Relaxed crystal structures

Y3CuSnS7 (P63), relaxed in r2SCANh:
{"group": "P6_3", "cell": {"a": 9.729, "c": 6.247}, "sites": [["Y", "6c", 0.1528, 0.3603, 0], ["Cu", "2a", 0, 0, 0.3838], ["Sn", "2b", "1/3", "2/3", 0.5649], ["S", "2b", "1/3", "2/3", 0.1849], ["S", "6c", 0.0836, 0.5613, 0.7445], ["S", "6c", 0.1164, 0.2612, 0.4177]]}

La3CuSnS7 (P63), relaxed in r2SCANh:
{"group": "P6_3", "cell": {"a": 10.326, "c": 6.132}, "sites": [["La", "6c", 0.1352, 0.3569, 0], ["Cu", "2a", 0, 0, 0.4497], ["Sn", "2b", "1/3", "2/3", 0.5753], ["S", "2b", "1/3", "2/3", 0.1917], ["S", "6c", 0.0923, 0.5745, 0.7394], ["S", "6c", 0.0965, 0.2495, 0.465]]}

LiLa3SnS7 (P63), relaxed in r2SCANh:
{"group": "P6_3", "cell": {"a": 10.339, "c": 6.077}, "sites": [["La", "6c", 0.1358, 0.3578, 0], ["Li", "2a", 0, 0, 0.2331], ["Sn", "2b", "1/3", "2/3", 0.5748], ["S", "2b", "1/3", "2/3", 0.1887], ["S", "6c", 0.0923, 0.5754, 0.7387], ["S", "6c", 0.0946, 0.2435, 0.4605]]}

La3AgSnS7 (P63), relaxed in r2SCANh:
{"group": "P6_3", "cell": {"a": 10.479, "c": 6.042}, "sites": [["La", "6c", 0.1311, 0.3591, 0], ["Ag", "2a", 0, 0, 0.4337], ["Sn", "2b", "1/3", "2/3", 0.5784], ["S", "2b", "1/3", "2/3", 0.1899], ["S", "6c", 0.0959, 0.5791, 0.7451], ["S", "6c", 0.1003, 0.2665, 0.4737]]}

NaLa3SnS7 (P63), relaxed in r2SCANh:
{"group": "P6_3", "cell": {"a": 10.413, "c": 6.105}, "sites": [["La", "6c", 0.1344, 0.3604, 0], ["Na", "2a", 0, 0, 0.219], ["Sn", "2b", "1/3", "2/3", 0.5759], ["S", "2b", "1/3", "2/3", 0.1906], ["S", "6c", 0.0946, 0.5777, 0.7424], ["S", "6c", 0.0984, 0.2559, 0.4644]]}

NaAc3SnS7 (P63), relaxed in r2SCANh:
{"group": "P6_3", "cell": {"a": 10.823, "c": 6.091}, "sites": [["Ac", "6c", 0.1263, 0.3589, 0], ["Na", "2a", 0, 0, 0.2365], ["Sn", "2b", "1/3", "2/3", 0.5789], ["S", "2b", "1/3", "2/3", 0.1933], ["S", "6c", 0.1024, 0.5854, 0.7381], ["S", "6c", 0.0894, 0.2511, 0.4841]]}

KAc3SnS7 (P63), relaxed in r2SCANh:
{"group": "P6_3", "cell": {"a": 10.942, "c": 6.137}, "sites": [["Ac", "6c", 0.1254, 0.364, 0], ["K", "2a", 0, 0, 0.232], ["Sn", "2b", "1/3", "2/3", 0.5802], ["S", "2b", "1/3", "2/3", 0.1962], ["S", "6c", 0.1057, 0.5889, 0.7426], ["S", "6c", 0.0945, 0.2685, 0.4824]]}

LiAc3SnS7 (P63), relaxed in r2SCANh:
{"group": "P6_3", "cell": {"a": 10.77, "c": 6.047}, "sites": [["Ac", "6c", 0.127, 0.3563, 0], ["Li", "2a", 0, 0, 0.2477], ["Sn", "2b", "1/3", "2/3", 0.5778], ["S", "2b", "1/3", "2/3", 0.1902], ["S", "6c", 0.1007, 0.5836, 0.735], ["S", "6c", 0.0863, 0.24, 0.4832]]}

Ba3HfSnS7 (P63), relaxed in r2SCANh:
{"group": "P6_3", "cell": {"a": 11.317, "c": 6.43}, "sites": [["Ba", "6c", 0.1301, 0.3863, 0], ["Hf", "2a", 0, 0, 0.2112], ["Sn", "2b", "1/3", "2/3", 0.5758], ["S", "2b", "1/3", "2/3", 0.2087], ["S", "6c", 0.1136, 0.6005, 0.7181], ["S", "6c", 0.0673, 0.2001, 0.4549]]}

Ba3ThSnS7 (P63), relaxed in r2SCAN:
{"group": "P6_3", "cell": {"a": 11.244, "c": 7.016}, "sites": [["Ba", "6c", 0.133, 0.396, 0], ["Th", "2a", 0, 0, 0.181], ["Sn", "2b", "1/3", "2/3", 0.576], ["S", "2b", "1/3", "2/3", 0.2334], ["S", "6c", 0.1142, 0.6002, 0.7192], ["S", "6c", 0.0771, 0.2186, 0.4284]]}

Ba3SnSiS7 (P63), relaxed in r2SCAN:
{"group": "P6_3", "cell": {"a": 10.926, "c": 7.037}, "sites": [["Ba", "6c", 0.1425, 0.3879, 0], ["Si", "2a", 0, 0, 0.4021], ["Sn", "2b", "1/3", "2/3", 0.5743], ["S", "2b", "1/3", "2/3", 0.2337], ["S", "6c", 0.1044, 0.586, 0.7128], ["S", "6c", 0.0797, 0.2129, 0.416]]}

Ba3SnTeS7 (P63), relaxed in r2SCANh:
{"group": "P6_3", "cell": {"a": 10.964, "c": 7.107}, "sites": [["Ba", "6c", 0.1435, 0.3913, 0], ["Te", "2a", 0, 0, 0.2628], ["Sn", "2b", "1/3", "2/3", 0.572], ["S", "2b", "1/3", "2/3", 0.2352], ["S", "6c", 0.1064, 0.5877, 0.71], ["S", "6c", 0.0857, 0.2221, 0.4128]]}

Sr3SnTeS7 (P63), relaxed in r2SCANh:
{"group": "P6_3", "cell": {"a": 10.477, "c": 6.949}, "sites": [["Sr", "6c", 0.1474, 0.3939, 0], ["Te", "2a", 0, 0, 0.2478], ["Sn", "2b", "1/3", "2/3", 0.5711], ["S", "2b", "1/3", "2/3", 0.2263], ["S", "6c", 0.0979, 0.582, 0.7186], ["S", "6c", 0.0976, 0.2329, 0.4021]]}

Sr3SnTeS7 (P63), relaxed in r2SCANh:
{"group": "P6_3", "cell": {"a": 10.755, "c": 6.893}, "sites": [["Sr", "6c", 0.1229, 0.3954, 0], ["Te", "2a", 0, 0, 0.7712], ["Sn", "2b", "1/3", "2/3", 0.5846], ["S", "2b", "1/3", "2/3", 0.2371], ["S", "6c", 0.1087, 0.6039, 0.7382], ["S", "6c", 0.0345, 0.2132, 0.6186]]}

Sr3SnTeS7 (R3c), relaxed in r2SCANh:
{"group": "R3c", "cell": {"a": 10.521, "c": 23.906}, "sites": [["Sr", "18b", 0.4563, 0.0211, 0.25], ["Sn", "6a", 0, 0, 0.0137], ["Te", "6a", 0, 0, 0.2544], ["S", "6a", 0, 0, 0.9146], ["S", "18b", 0.245, 0.0902, 0.0451], ["S", "18b", 0.2379, 0.1152, 0.2929]]}
